Relaxed structures: VPd2Zn

In VPd2Zn, every V atom was replaced by Ti, Cr, Nb or Mo. Each began in the structure of VPd2Zn, and the atoms and the lattice relaxed within its symmetry.

TiPd2Zn (I4/mmm), relaxed in PBEsol:
{"group": "I4/mmm", "cell": {"a": 3.916, "c": 7.434}, "sites": [["Pd", "4d", 0, 0.5, 0.25], ["Ti", "2a", 0, 0, 0], ["Zn", "2b", 0, 0, 0.5]]}

CrPd2Zn (Fmmm), spin-polarized, relaxed in r2SCAN:
{"group": "Fmmm", "cell": {"a": 5.715, "b": 5.732, "c": 7.056}, "sites": [["Cr", "4a", 0, 0, 0], ["Pd", "8f", 0.25, 0.25, 0.25], ["Zn", "4b", 0, 0, 0.5]]}

CrPd2Zn (Fmmm), spin-polarized, relaxed in HSE06:
{"group": "Fmmm", "cell": {"a": 5.834, "b": 5.858, "c": 6.933}, "sites": [["Cr", "4a", 0, 0, 0], ["Pd", "8f", 0.25, 0.25, 0.25], ["Zn", "4b", 0, 0, 0.5]]}

NbPd2Zn (started in I4/mmm), relaxed in r2SCAN:
{"group": "Fmmm", "cell": {"a": 5.566, "b": 5.573, "c": 7.799}, "sites": [["Nb", "4a", 0, 0, 0], ["Pd", "8f", 0.25, 0.25, 0.25], ["Zn", "4b", 0, 0, 0.5]]}

NbPd2Zn (started in I4/mmm), relaxed in HSE06:
{"group": "Fmmm", "cell": {"a": 5.553, "b": 5.567, "c": 7.811}, "sites": [["Nb", "4a", 0, 0, 0], ["Pd", "8f", 0.25, 0.25, 0.25], ["Zn", "4b", 0, 0, 0.5]]}

MoPd2Zn (started in I4/mmm), relaxed in r2SCAN:
{"group": "Fmmm", "cell": {"a": 5.426, "b": 5.428, "c": 7.914}, "sites": [["Mo", "4a", 0, 0, 0], ["Pd", "8f", 0.25, 0.25, 0.25], ["Zn", "4b", 0, 0, 0.5]]}

MoPd2Zn (started in I4/mmm), relaxed in HSE06:
{"group": "Fmmm", "cell": {"a": 5.468, "b": 5.478, "c": 7.778}, "sites": [["Mo", "4a", 0, 0, 0], ["Pd", "8f", 0.25, 0.25, 0.25], ["Zn", "4b", 0, 0, 0.5]]}

NbPd2Zn (Fmmm), held on the lattice of VPd2Zn, relaxed in PBEsol:
{"group": "Fmmm", "cell": {"a": 5.486, "b": 5.492, "c": 7.371}, "sites": [["Nb", "4a", 0, 0, 0], ["Pd", "8f", 0.25, 0.25, 0.25], ["Zn", "4b", 0, 0, 0.5]]}

NbPd2Zn (Fmmm), held on the lattice of VPd2Zn, relaxed in HSE06:
{"group": "Fmmm", "cell": {"a": 5.677, "b": 5.687, "c": 7.292}, "sites": [["Nb", "4a", 0, 0, 0], ["Pd", "8f", 0.25, 0.25, 0.25], ["Zn", "4b", 0, 0, 0.5]]}
